Relaxed structures: P63/mmc MnAs(10-10) on P-62m CaP(10-10)

2 cells of MnAs(10-10) on 1 of CaP(10-10), with [0001] along [0001]; the film is strained by +2.1% and +0.3% in the plane and −1.3% along its normal. The learned potential PET-MAD placed the film on the substrate, for up to three pairs of terminations. DFT then relaxed up to 6 Å on each side of the interface, with the rest of the substrate held and the rest of the film rigid, and the same atoms of each slab alone.

The interface (16 As, 24 Ca, 16 Mn and 24 P atoms), relaxed in r2SCAN+rVV10:
80
Lattice="5.7042 0 0 0 7.626 0 0 0 51.2" pbc="T T F"
Ca 2.852 5.466 6.782
P 1.105 7.566 6.816
P 4.591 7.575 6.815
Ca 0.001 2.434 7.058
Ca 2.852 1.046 8.95
P 1.726 3.79 8.902
P 3.979 3.786 8.899
Ca 5.702 6.144 9.018
Ca 0 2.622 11.012
P 1.147 0 11.162
P 4.557 0 11.162
Ca 2.852 5.176 11.322
Ca 2.852 1.363 13.204
P 1.147 3.813 13.364
P 4.557 3.813 13.364
Ca 0 6.451 13.531
P 1.734 0 15.565
P 3.97 0 15.565
Ca 0 2.349 15.565
Ca 2.852 4.9 15.565
Ca 0 6.451 17.6
P 1.147 3.813 17.767
P 4.557 3.813 17.767
Ca 2.852 1.363 17.926
Ca 2.852 5.176 19.808
P 1.147 0 19.968
P 4.557 0 19.968
Ca 0 2.638 20.135
Ca 2.852 1.087 22.169
P 1.734 3.813 22.169
P 3.97 3.813 22.169
Ca 0 6.162 22.169
Ca 0 2.638 24.204
P 1.147 0 24.371
P 4.557 0 24.371
Ca 2.852 5.176 24.53
Ca 2.85 1.366 26.392
P 1.156 3.817 26.581
P 4.55 3.814 26.566
Ca 0.009 6.435 26.73
Ca 5.694 2.336 28.724
P 1.721 7.609 28.725
P 3.989 7.616 28.727
Ca 2.889 4.955 28.825
Ca 2.897 1.461 30.836
P 1.124 3.83 30.893
P 4.637 3.888 30.992
Ca 5.656 6.535 31.034
As 2.447 6.861 32.71
As 2.001 3.01 32.983
Mn 3.843 4.741 33.494
Mn 0.895 0.933 33.939
Mn 3.761 1.029 33.983
Mn 1.036 5.02 34.045
As 5.215 2.943 34.828
As 5.141 6.719 34.842
As 2.492 4.839 36.031
As 2.334 1.025 36.06
Mn 0.934 2.959 37.022
Mn 0.949 6.694 37.025
Mn 3.812 6.754 37.046
Mn 3.805 2.903 37.052
As 5.224 1.016 38.101
As 5.224 4.829 38.101
As 2.372 2.922 39.166
As 2.372 6.735 39.166
Mn 0.946 1.016 40.23
Mn 3.798 1.016 40.23
Mn 0.946 4.829 40.23
Mn 3.798 4.829 40.23
As 5.224 2.922 41.294
As 5.224 6.735 41.294
As 2.372 1.016 42.359
As 2.372 4.829 42.359
Mn 0.946 2.922 43.423
Mn 3.798 2.922 43.423
Mn 0.946 6.735 43.423
Mn 3.798 6.735 43.423
As 5.224 1.016 44.487
As 5.224 4.829 44.487

The strained slab of P63/mmc MnAs(10-10) alone (16 As and 16 Mn atoms), relaxed in r2SCAN+rVV10:
32
Lattice="5.7042 0 0 0 7.626 0 0 0 25.6" pbc="T T F"
As 2.375 2.932 6.975
As 2.375 6.745 6.975
Mn 1.013 1.026 8.057
Mn 3.736 1.026 8.058
Mn 1.013 4.839 8.057
Mn 3.736 4.839 8.058
As 5.227 2.932 8.957
As 5.227 6.745 8.957
As 2.374 1.026 10.227
As 2.374 4.838 10.227
Mn 0.934 2.932 11.194
Mn 3.815 2.932 11.193
Mn 0.934 6.745 11.194
Mn 3.815 6.745 11.193
As 5.226 1.026 12.268
As 5.226 4.839 12.268
As 2.374 2.932 13.332
As 2.374 6.745 13.332
Mn 0.948 1.026 14.397
Mn 3.8 1.026 14.397
Mn 0.948 4.839 14.397
Mn 3.8 4.839 14.397
As 5.226 2.932 15.461
As 5.226 6.745 15.461
As 2.374 1.026 16.525
As 2.374 4.839 16.525
Mn 0.948 2.932 17.59
Mn 3.8 2.932 17.59
Mn 0.948 6.745 17.59
Mn 3.8 6.745 17.59
As 5.226 1.026 18.654
As 5.226 4.839 18.654
